Relaxed surfaces of V3SeC (Cmcm)

Miller indices refer to the conventional cell with roughly a = 3.2 Å, b = 10.1 Å, c = 7.6 Å. A slab's termination, or an adsorbate's site, needn't be the most stable one. Unless it was free, the lattice is the bulk crystal's, which may come from another functional.

A (130) slab (8 C, 8 Se and 24 V atoms), relaxed in RPBE:
40
Lattice="7.1026 0 0 0 7.6243 0 0 0 22.6236" pbc="T T F"
Se 1.985 5.719 6.982
Se 0.883 1.906 7.61
C 4.976 0.031 7.749
C 4.976 3.782 7.749
V 4.519 5.719 7.717
V 6.92 4.299 7.815
V 6.92 7.139 7.815
V 3.046 0.472 8.209
V 3.045 3.342 8.208
V 5.385 1.907 8.276
V 2.423 5.719 9.531
Se 7.039 5.719 9.758
V 4.915 4.24 9.893
V 4.915 7.198 9.893
C 2.88 3.863 10.168
C 2.88 7.575 10.168
V 3.247 1.907 10.44
V 0.909 0.43 10.454
V 0.909 3.384 10.454
Se 5.972 1.907 10.644
Se 4.884 5.719 11.98
V 2.845 4.243 12.17
V 0.507 5.719 12.184
V 2.845 7.196 12.17
C 0.873 0.051 12.455
C 0.873 3.763 12.455
V 5.941 0.428 12.73
V 5.941 3.386 12.73
Se 3.817 1.907 12.865
V 1.33 1.907 13.092
V 5.471 5.719 14.348
V 0.708 4.284 14.415
V 0.708 7.154 14.415
V 3.936 0.487 14.809
V 3.936 3.327 14.809
V 6.337 1.907 14.906
C 5.88 3.844 14.874
C 5.88 7.594 14.874
Se 2.87 5.719 15.014
Se 1.769 1.907 15.642

A (130) slab with H added as an adsorbate (8 C, 1 H, 8 Se and 24 V atoms), relaxed in RPBE with the first 20 atoms held:
41
Lattice="7.1026 0 0 0 7.6243 0 0 0 22.6236" pbc="T T F"
Se 1.985 5.719 5.732
Se 0.883 1.906 6.36
C 4.976 0.031 6.499
C 4.976 3.782 6.499
V 4.519 5.719 6.467
V 6.92 4.299 6.565
V 6.92 7.139 6.565
V 3.046 0.472 6.959
V 5.385 1.907 7.026
V 3.045 3.342 6.958
V 2.423 5.719 8.281
Se 7.039 5.719 8.508
V 4.915 4.24 8.643
V 4.915 7.198 8.643
C 2.88 3.863 8.918
C 2.88 7.575 8.918
V 0.909 0.43 9.204
V 3.247 1.907 9.19
V 0.909 3.384 9.204
Se 5.972 1.907 9.394
Se 4.866 5.719 10.727
V 2.851 4.225 10.905
V 0.548 5.719 10.931
V 2.851 7.214 10.905
C 0.881 0.057 11.206
C 0.881 3.757 11.206
V 5.953 0.431 11.479
V 5.953 3.383 11.479
Se 3.828 1.907 11.656
V 1.35 1.907 11.837
V 5.446 5.719 13.076
V 0.743 4.287 13.161
V 0.743 7.151 13.161
V 3.949 0.454 13.62
V 3.949 3.36 13.619
C 5.921 3.867 13.59
C 5.921 7.572 13.59
V 6.324 1.907 13.677
Se 2.907 5.719 13.984
Se 1.681 1.907 14.391
H 4.614 1.907 14.528

A (130) slab with H added as an adsorbate (8 C, 1 H, 8 Se and 24 V atoms), relaxed in RPBE with the first 20 atoms held:
41
Lattice="7.1026 0 0 0 7.6243 0 0 0 22.6236" pbc="T T F"
Se 1.985 5.719 5.732
Se 0.883 1.906 6.36
C 4.976 0.031 6.499
C 4.976 3.782 6.499
V 4.519 5.719 6.467
V 6.92 4.299 6.565
V 6.92 7.139 6.565
V 3.046 0.472 6.959
V 5.385 1.907 7.026
V 3.045 3.342 6.958
V 2.423 5.719 8.281
Se 7.039 5.719 8.508
V 4.915 4.24 8.643
V 4.915 7.198 8.643
C 2.88 3.863 8.918
C 2.88 7.575 8.918
V 0.909 0.43 9.204
V 3.247 1.907 9.19
V 0.909 3.384 9.204
Se 5.972 1.907 9.394
Se 4.917 5.719 10.754
V 2.821 4.277 10.935
V 0.449 5.719 10.934
V 2.821 7.162 10.935
C 0.849 0.043 11.214
C 0.849 3.771 11.215
V 5.921 0.428 11.465
V 5.921 3.385 11.465
Se 3.788 1.907 11.593
V 1.305 1.907 11.845
V 0.648 4.257 13.199
V 5.533 5.719 13.198
V 0.648 7.181 13.198
Se 2.875 5.72 13.449
V 3.874 0.488 13.518
V 3.873 3.328 13.517
C 5.797 0.028 13.598
V 6.347 1.907 13.648
C 5.797 3.786 13.599
H 0.016 5.719 14.178
Se 1.743 1.908 14.409
